Relaxed structures: amorphous Ni67P23Fe10

A learned potential made each cell by melting and quenching, and DFT then relaxed it at 0 K.

A cell of the glass, with its volume free (Fe10Ni65P22), relaxed in r2SCAN:
97
Lattice="10.2001 0 0 0 10.2001 0 0 0 10.2001" pbc="T T T"
Ni 0.384 0.611 0.097
Ni 5.01 3.384 0.105
Ni 0.541 4.789 0.202
P 6.609 1.803 0.264
P 1.693 6.893 0.329
Ni 5.071 6.677 0.534
Fe 3.402 8.716 0.462
Ni 4.421 0.941 0.643
Ni 3.093 5.128 0.557
Ni 7.188 9.793 0.614
Ni 9.684 7.016 0.823
P 0.331 2.641 0.888
Ni 8.649 1.523 1.408
Fe 7.436 5.538 1.377
Ni 1.164 8.773 1.435
P 9.239 9.451 1.407
Ni 2.21 1.033 1.835
Ni 6.826 3.288 1.843
P 5.219 4.841 1.786
Ni 5.407 8.828 1.954
Ni 1.745 3.669 2.119
Ni 9.319 3.891 2.242
Ni 7.706 7.811 2.173
Ni 6.096 1.038 2.422
Fe 3.305 7.541 2.448
Ni 4.256 2.763 2.522
Ni 1.179 6.154 2.464
P 3.988 0.166 2.675
P 9.177 6.008 2.782
Ni 0.168 0.463 2.953
Ni 3.487 5.211 2.95
Ni 5.573 6.599 3.127
Ni 8.102 9.95 3.254
Fe 9.918 8.229 3.414
Fe 8.351 2.262 3.66
Ni 2.158 9.342 3.655
Ni 7.045 4.638 3.872
P 6.029 2.659 3.999
P 2.808 3.452 4.011
P 6.643 8.511 4.048
Ni 0.774 2.521 4.089
Ni 4.584 9.053 4.308
Ni 3.124 1.337 4.409
Ni 8.033 6.814 4.402
P 1.504 7.355 4.467
Fe 9.413 4.441 4.694
Ni 6.541 0.577 4.775
Ni 4.708 4.351 4.842
Ni 1.641 5.161 4.78
Ni 3.569 6.828 4.772
Ni 9.252 0.865 5.221
Ni 5.924 6.946 5.631
Ni 0.542 9.134 5.558
P 1.275 1.004 5.723
Fe 8.242 8.896 5.808
Fe 7.723 3.091 5.868
Ni 9.999 6.639 5.914
P 7.626 5.482 6.039
Ni 5.358 2.341 6.055
Ni 2.606 3.252 6.149
Ni 2.99 9.747 6.1
Ni 0.181 2.837 6.417
Fe 5.628 9.395 6.533
Ni 1.929 7.427 6.734
P 4.065 7.711 6.694
P 1.066 4.933 6.844
Ni 3.613 5.487 6.826
Fe 7.403 0.855 6.932
Ni 5.878 4.641 6.977
P 4.272 0.941 7.23
P 9.983 8.325 7.47
Ni 10.063 0.361 7.556
Ni 9.115 4.632 7.569
Ni 8.163 6.893 7.67
Ni 2.187 1.388 7.799
P 8.791 2.475 7.828
Ni 4.154 2.999 8.032
Ni 7.318 9.044 8.145
Ni 5.589 7.095 8.16
Ni 6.646 2.786 8.382
Ni 3.867 9.22 8.362
Ni 2.204 4.391 8.539
Ni 0.481 6.45 8.558
Ni 5.752 0.527 8.831
Ni 0.439 2.702 8.899
P 4.439 5.061 8.863
Ni 3.122 6.854 8.891
Ni 1.461 8.836 8.958
Ni 8.295 0.979 9.224
Ni 6.608 5.097 9.3
P 8.758 5.676 9.537
Ni 9.263 8.89 9.48
P 2.496 0.426 9.783
P 5.567 8.678 9.787
Ni 8.49 3.52 9.992
Ni 7.377 7.407 10.002
Ni 2.563 2.594 10.141

A cell of the glass, with its volume free (Fe10Ni69P24), relaxed in r2SCAN:
103
Lattice="10.3963 0 0 0 10.3963 0 0 0 10.3963" pbc="T T T"
Ni 8.97 0.845 0
Ni 3.066 1.779 0.147
Ni 7.122 2.881 0.136
Ni 4.085 7.785 0.422
Ni 2.512 9.746 0.443
P 9.076 3.762 0.51
Ni 7.385 5.328 0.482
Fe 6.642 7.659 0.688
P 8.322 9.227 0.811
Ni 0.132 9.189 1.002
P 0.398 6.966 1.276
Ni 5.022 5.573 1.352
Ni 2.349 5.976 1.4
Ni 4.95 9.727 1.497
Ni 6.878 0.922 1.612
P 3.394 4.107 1.724
Fe 5.168 2.714 1.786
Ni 1.004 0.974 1.928
Fe 1.042 3.635 1.857
Ni 9.412 5.356 1.921
Ni 9.166 2.365 2.107
Ni 2.152 8.323 2.271
P 3.112 0.097 2.387
Fe 7.228 3.803 2.417
Ni 9.048 7.764 2.382
P 5.084 7.541 2.483
Ni 8.991 10.379 2.511
Ni 7.067 6.286 2.718
Fe 6.863 9.082 2.842
Fe 2.991 2.282 2.897
Ni 5.106 0.734 3.509
Fe 0.744 6.466 3.53
Ni 4.801 4.581 3.594
Ni 3.433 6.638 3.593
Ni 0.291 9.241 3.706
Ni 2.231 4.549 3.816
Ni 7.536 1.326 3.897
Ni 10.168 3.994 3.888
P 8.889 5.913 3.986
Ni 4.124 8.988 4.048
P 5.699 2.722 4.119
Ni 10.175 1.481 4.182
Ni 2.095 0.406 4.319
P 2.05 8.229 4.452
Ni 5.75 6.932 4.619
Ni 8.371 7.955 4.627
Ni 7.05 4.639 4.692
P 1.609 2.63 4.761
P 8.95 10.058 4.765
P 8.51 2.961 4.861
Ni 6.617 9.603 5.144
Ni 3.828 2.009 5.235
P 4.396 5.385 5.606
Ni 0.575 5.359 5.745
Ni 0.275 7.797 5.766
P 4.647 10.342 5.823
Ni 6.142 1.593 5.926
Fe 2.649 6.732 6.07
Ni 10.256 2.971 6.207
Ni 2.621 4.071 6.21
Ni 8.589 6.055 6.153
Ni 2.722 9.383 6.242
Ni 0.365 10.238 6.191
Ni 8.502 1.193 6.307
P 7.034 7.688 6.342
Ni 4.883 8.082 6.588
Ni 1.929 1.66 6.743
Ni 7.777 3.652 6.799
Ni 8.634 9.125 6.83
Ni 5.069 3.498 6.933
Ni 6.161 5.755 6.882
P 9.796 4.8 7.534
Ni 6.208 9.937 7.533
Ni 4.206 1.193 7.629
P 1.163 8.462 7.672
Ni 3.841 5.275 7.924
Fe 1.539 5.892 8.002
Ni 9.87 7.078 8.01
Ni 10.304 1.213 8.169
P 3.137 3.02 8.16
Ni 1.007 3.487 8.204
P 8.243 0.366 8.305
Ni 6.562 1.854 8.399
Ni 3.249 7.92 8.352
Ni 2.096 10.295 8.44
P 6.488 4.153 8.541
Ni 7.426 7.861 8.528
Ni 8.089 5.555 8.627
Ni 8.939 3.144 8.814
P 5.371 8.323 8.934
Ni 9.938 9.318 8.979
Ni 5.585 6.128 9.383
Ni 4.344 10.094 9.453
Fe 4.795 3.553 9.82
P 3.224 6.176 9.763
Ni 1.396 7.576 9.877
Ni 6.788 10.023 9.886
Ni 2.415 4.173 10.044
Ni 0.058 5.223 9.984
P 0.852 0.485 10.109
P 5.383 1.349 10.35
Ni 0.445 2.561 10.308
Ni 9.004 7.257 10.345

A cell of the glass, with its volume free (Fe10Ni65P22), relaxed in r2SCAN:
97
Lattice="10.2101 0 0 0 10.2101 0 0 0 10.2101" pbc="T T T"
Ni 4.517 9.069 0.184
Ni 6.404 3.421 0.295
Ni 7.788 6.13 0.356
Fe 2.544 2.161 0.726
Ni 4.064 4.416 0.723
P 0.457 9.123 0.746
Fe 8.811 3.418 0.813
P 3.269 7.389 0.768
P 7.578 0.463 1.073
Ni 6.9 8.599 1.124
Ni 2.428 9.862 1.125
Ni 1.47 4.481 1.214
Ni 1.223 7.12 1.242
Ni 5.271 6.71 1.321
Ni 9.908 1.038 1.42
Ni 9.11 7.86 1.696
P 4.886 2.527 1.79
Ni 5.478 0.302 1.893
Fe 9.628 5.506 2.022
Ni 7.107 2.1 2.422
Ni 7.513 4.549 2.359
Ni 3.029 6.09 2.542
P 1.189 2.318 2.567
Ni 3.736 8.621 2.688
Ni 3.394 1.114 2.855
Fe 3.138 3.661 2.911
Ni 5.282 4.817 2.867
Ni 7.29 6.81 2.927
Ni 0.65 9.08 2.934
P 5.886 8.632 3.043
Ni 9.332 3.046 3.067
Ni 8.183 9.837 3.081
Ni 1.032 4.307 3.749
Ni 0.876 6.7 3.656
P 9.183 7.844 3.905
Ni 0.028 0.965 3.972
Ni 5.184 2.577 3.996
Ni 4.915 6.902 4.13
Ni 9.019 5.438 4.275
P 8.138 1.527 4.367
P 2.741 7.589 4.415
Ni 6.182 0.36 4.457
Ni 2.439 9.831 4.534
Ni 7.374 3.56 4.558
Ni 2.016 2.059 4.707
Ni 3.059 5.369 4.925
Fe 6.998 8.259 4.9
P 5.13 4.582 4.991
P 4.064 1.044 5.103
Ni 6.851 5.908 5.376
Ni 0.812 8.344 5.489
Ni 9.789 3.113 5.579
Fe 4.529 8.973 5.581
Fe 8.796 9.812 5.603
P 0.808 0.402 5.925
P 1.756 3.808 5.884
Ni 0.743 5.737 5.94
Ni 8.935 7.211 5.975
Ni 3.86 3.071 6.098
P 8.414 4.668 6.329
Ni 7.692 1.774 6.55
Ni 6.285 3.783 6.73
Ni 2.847 7.368 6.654
Ni 4.817 5.942 6.752
Ni 6.551 9.732 6.815
P 6.202 7.564 7.005
Ni 2.538 9.966 7.078
Fe 4.78 1.094 7.389
Ni 2.769 4.961 7.436
Ni 10.049 1.539 7.606
P 0.872 7.27 7.581
Ni 0.645 3.852 7.732
Ni 0.113 9.277 7.669
P 8.375 0.113 7.89
Ni 9.45 5.845 7.886
Ni 7.035 5.741 8.002
Ni 8.111 8.144 8.018
Ni 4.532 8.767 7.958
Ni 2.514 2.149 8.192
P 6.4 2.408 8.436
Fe 8.473 3.664 8.402
Ni 4.68 3.881 8.569
P 3.166 0.169 9.145
Ni 3.956 6.41 9.144
Ni 2.213 8.321 9.171
Ni 1.488 5.874 9.284
Ni 6.146 7.587 9.29
Ni 6.472 10.091 9.272
P 2.533 3.952 9.402
Ni 1.038 0.452 9.488
Ni 8.205 1.634 9.54
Ni 9.865 7.459 9.584
Ni 0.424 2.726 9.77
P 5.824 5.428 9.812
Fe 4.73 1.544 9.878
P 9.747 5.139 9.919
Ni 8.862 9.576 9.917

A cell of the glass, with its volume free (Fe10Ni69P24), relaxed in r2SCAN:
103
Lattice="10.4162 0 0 0 10.4162 0 0 0 10.4162" pbc="T T T"
Ni 1.241 1.93 0.032
Ni 8.763 8.402 0.257
P 1.345 6.687 0.489
P 2.399 10.409 0.519
Ni 0.307 4.751 0.606
P 4.773 3.656 0.671
Ni 2.8 4.516 0.691
Ni 4.77 10.158 0.668
P 6.75 0.858 0.818
Ni 9.341 2.779 0.832
Fe 9.289 0.279 0.947
Ni 6.869 2.992 1.059
Ni 0.921 8.754 1.117
Ni 3.487 1.837 1.224
Ni 6.284 5.298 1.34
P 8.536 4.887 1.472
Ni 3.102 7.169 1.581
Ni 5.435 7.707 1.729
Ni 7.28 9.493 1.946
Fe 7.762 7.056 1.98
Ni 1.189 0.46 2.324
Ni 1.535 2.987 2.251
Fe 10.096 6.715 2.27
P 9.495 8.918 2.374
Fe 3.391 9.483 2.524
Ni 4.272 5.368 2.618
Fe 1.667 5.454 2.639
Ni 7.828 1.494 2.741
P 9.979 1.923 2.744
Ni 5.085 3.012 2.855
Ni 9.908 4.14 2.926
Ni 5.49 0.571 2.967
Ni 7.362 4.209 3.197
Ni 1.828 7.869 3.42
Fe 3.288 1.429 3.636
P 2.982 3.812 3.633
P 5.881 8.934 3.554
Ni 6.468 6.4 3.858
Ni 4.29 7.434 3.933
Ni 9.595 0.048 3.955
Ni 8.134 8.353 4.028
Fe 1.1 1.835 4.438
P 6.765 2.512 4.386
P 1.778 10.026 4.413
Ni 8.987 5.814 4.481
Ni 9.018 2.636 4.711
P 0.63 6.422 4.665
Fe 5.013 4.521 4.764
Ni 2.783 5.805 4.811
Ni 0.873 4.249 4.865
Ni 4.051 9.642 4.907
Ni 7.308 0.543 5.1
Ni 0.287 8.522 5.115
Ni 5.021 1.765 5.367
Ni 7.255 4.346 5.584
P 7.617 6.973 5.749
Ni 6.264 8.756 5.669
Fe 3.093 3.282 5.85
P 3.603 7.619 6.03
Ni 2.86 0.851 6.127
Ni 5.56 6.443 6.207
Ni 8.793 9.345 6.192
Ni 0.516 0.324 6.338
P 0.351 2.584 6.393
Ni 9.437 4.333 6.613
Ni 1.505 6.889 6.733
Ni 9.466 6.991 6.877
Ni 5.355 3.799 7.043
Ni 3.539 5.478 7.025
Ni 8.859 1.54 7.102
Ni 1.464 4.419 7.225
P 0.365 8.812 7.314
Ni 2.602 9.105 7.317
Ni 4.959 10.125 7.287
P 7.186 10.18 7.291
Ni 6.392 1.702 7.515
P 4.194 1.901 7.589
P 7.705 3.425 7.73
Ni 7.443 5.612 7.672
Ni 7.207 8.039 7.852
Ni 1.83 2.061 7.991
Ni 4.503 7.692 8.087
P 5.275 5.672 8.283
Ni 9.068 9.743 8.603
Fe 10.01 3.212 8.713
Ni 0.002 5.578 8.664
Ni 3.73 3.708 8.894
Ni 3.412 0.455 9.015
Ni 2.354 6.15 9.04
P 8.77 6.911 9.047
Ni 1.086 10.187 9.024
Ni 0.394 7.847 9.261
P 9.897 1.145 9.398
P 1.617 3.944 9.363
Ni 6.194 4.116 9.39
Ni 7.85 1.87 9.485
Ni 6.689 9.866 9.5
Ni 5.282 1.843 9.814
Ni 8.419 4.744 9.779
Ni 2.965 8.515 9.892
Ni 6.842 6.902 10.038
P 5.177 8.333 10.047
Ni 4.531 6.122 10.275

A cell of the glass, with its volume free (Fe10Ni65P22), relaxed in r2SCAN:
97
Lattice="10.2459 0 0 0 10.2459 0 0 0 10.2459" pbc="T T T"
Ni 1.636 1.57 0.049
P 9.803 5.738 0.182
Ni 9.425 2.189 0.293
Ni 4.08 8.432 0.276
Ni 6.886 8.538 0.342
Ni 3.992 5.938 0.42
P 3.409 0.29 0.504
Ni 7.42 0.788 0.886
Ni 2.958 3.585 0.978
P 2.341 7.437 1.12
Ni 1.446 5.479 1.342
Ni 0.063 7.637 1.266
Ni 6.305 4.5 1.403
Fe 0.22 0.265 1.539
Fe 5.099 1.977 1.522
P 7.736 2.898 1.459
Ni 7.971 6.601 1.766
Ni 9.308 4.457 1.909
Fe 5.523 9.647 1.901
Ni 0.825 2.835 1.982
Ni 5.468 7.18 2.08
Ni 8.446 9.269 2.148
Fe 2.789 1.528 2.322
Ni 2.9 9.214 2.342
Ni 8.863 1.628 2.838
Ni 3.18 6.602 2.881
P 2.251 4.307 2.955
Ni 4.421 4.442 2.991
P 6.454 5.619 3.309
P 9.261 7.66 3.309
Ni 0.762 8.965 3.429
P 4.4 0.624 3.534
Ni 7.497 3.662 3.487
Ni 0.702 6.177 3.515
Fe 6.824 0.361 3.553
Ni 0.834 1.123 3.7
Fe 6.974 8.042 3.86
Ni 5.375 2.519 4.022
Ni 4.578 8.744 4.11
Ni 8.501 5.819 4.198
Ni 0.604 3.668 4.298
Ni 9.097 9.994 4.524
Fe 2.915 2.589 4.588
Ni 2.63 0.081 4.725
Ni 4.861 6.322 4.697
Ni 2.353 7.83 4.726
P 9.522 2.016 4.937
Ni 2.612 5.273 4.904
Ni 7.398 1.903 5.295
Ni 10.037 7.504 5.367
Fe 6.529 4.597 5.507
Ni 4.947 0.614 5.646
P 0.295 5.422 5.574
Ni 8.964 3.973 5.89
P 5.601 8.006 5.898
Ni 7.047 9.608 5.904
Ni 1.094 1.659 6.163
P 5.537 2.636 6.202
Ni 0.993 9.396 6.299
P 9.054 9.049 6.541
Ni 7.775 7.293 6.615
Ni 3.563 8.905 6.597
Ni 1.628 4.061 6.733
Ni 8.999 0.918 6.812
P 3.606 5.378 6.839
Ni 3.427 2.181 6.904
Ni 1.719 6.627 6.865
Ni 5.63 6.25 7.181
Ni 7.377 3.239 7.541
Ni 6.393 1.055 7.615
P 7.681 5.35 7.632
P 4.385 0.285 7.809
Ni 4.973 3.917 7.796
Fe 9.936 5.467 7.933
Ni 9.829 2.885 8.018
Ni 5.687 8.707 7.988
Ni 2.208 0.382 8.068
P 1.934 8.441 8.088
Ni 10.032 8.056 8.194
P 1.703 2.559 8.318
Ni 3.644 7.053 8.372
Ni 7.925 9.5 8.446
P 8.2 1.513 8.814
Ni 2.866 4.537 8.817
Ni 10.092 0.294 9.102
Fe 3.901 2.032 9.353
Ni 6.288 5.259 9.361
Ni 1.436 6.615 9.438
Ni 8.231 6.881 9.388
P 5.57 7.202 9.585
Ni 8.447 4.272 9.668
Ni 5.452 0.185 9.78
Ni 6.506 2.646 9.801
Ni 0.778 3.934 9.868
P 4.723 3.947 10.1
P 9.049 8.943 10.233
Ni 1.692 9.197 10.166

A cell of the glass, with its volume free (Fe10Ni69P24), relaxed in r2SCAN:
103
Lattice="10.4156 0 0 0 10.4156 0 0 0 10.4156" pbc="T T T"
Ni 3.271 6.354 0.008
Fe 2.021 2.532 0.26
Ni 8.28 2.494 0.315
Ni 7.898 8.45 0.515
Ni 2.939 8.824 0.535
Ni 5.055 10 0.503
Ni 9.232 0.298 0.839
Fe 7.135 6.079 0.867
Ni 0.003 8.584 0.899
Ni 1.284 0.32 0.991
P 4.146 2.723 1.065
Ni 6.074 1.86 1.165
Ni 9.484 4.694 1.226
Ni 4.847 4.753 1.251
P 7.09 10.38 1.308
P 1.221 4.41 1.724
Ni 1.188 6.599 1.775
P 9.164 6.938 1.765
Ni 7.068 3.867 1.895
Ni 3.52 0.837 1.991
Ni 0.106 2.426 1.971
Ni 6.008 8.21 2.111
Ni 3.893 6.879 2.191
P 4.058 9.11 2.494
Ni 2.637 3.09 2.637
Ni 8.2 1.534 2.673
P 10.374 10.238 2.748
P 5.862 6.014 2.801
Ni 1.916 8.915 2.798
Ni 8.198 9.488 2.936
Ni 5.692 0.131 3.03
P 8.897 3.524 3.069
Ni 1.664 0.988 3.443
Ni 10.091 8.115 3.396
Ni 9.921 5.52 3.538
Ni 7.76 7.111 3.467
Ni 2.215 5.323 3.582
Ni 4.59 4.439 3.747
Ni 6.272 2.443 3.781
Ni 7.344 4.753 4.067
P 1.42 7.195 4.216
Ni 3.967 2.038 4.336
Ni 0.446 3.321 4.349
Ni 3.57 7.663 4.34
Ni 9.975 1.046 4.578
Ni 3.591 10.093 4.606
Fe 7.525 0.453 4.713
P 2.612 3.579 4.894
Ni 5.767 6.394 4.961
Ni 5.882 8.931 4.957
Ni 1.202 9.532 5.123
P 5.44 0.759 5.245
Ni 8.284 2.89 5.247
Ni 9.243 9.23 5.444
Ni 10.129 6.857 5.642
P 7.654 7.751 5.579
Fe 5.848 3.772 5.702
P 9.524 4.684 5.693
Fe 3.717 5.656 5.748
Ni 1.931 1.624 5.782
Ni 1.295 4.96 6.161
Ni 7.675 5.673 6.325
Ni 2.129 7.526 6.329
P 4.149 8.442 6.293
P 8.784 1.09 6.446
Ni 4.206 1.384 6.917
Ni 10.278 2.877 6.857
Ni 6.655 1.461 7.005
Ni 3.325 3.593 7.023
Ni 7.481 9.678 7.01
P 0.321 8.69 7.054
Ni 2.714 9.932 7.083
Ni 0.287 0.408 7.234
Ni 6.001 7.588 7.172
Ni 5.304 5.183 7.588
Ni 8.775 7.581 7.55
Ni 7.579 3.626 7.682
P 5.397 2.97 7.939
Ni 9.677 5.084 7.903
Ni 2.851 5.765 8.037
Fe 5.225 9.84 8.135
P 1.429 3.994 8.16
Ni 0.751 6.942 8.19
Fe 2.091 1.717 8.39
Ni 8.767 1.549 8.519
Fe 3.548 8.009 8.532
Fe 7.291 6.096 8.807
P 7.277 8.575 8.847
Ni 9.316 9.472 9.026
Ni 1.31 9.404 9.103
P 3.341 10.295 9.349
Ni 4.601 1.651 9.494
Ni 10.359 3.107 9.482
Fe 3.593 3.968 9.505
Ni 7.04 0.3 9.559
P 0.143 0.9 9.605
P 8.497 4.364 9.647
P 5.175 5.743 9.716
Ni 6.295 3.77 9.842
Ni 5.568 7.838 9.942
Ni 9.441 6.589 9.979
Ni 1.226 5.118 10.06
P 1.394 7.416 10.146
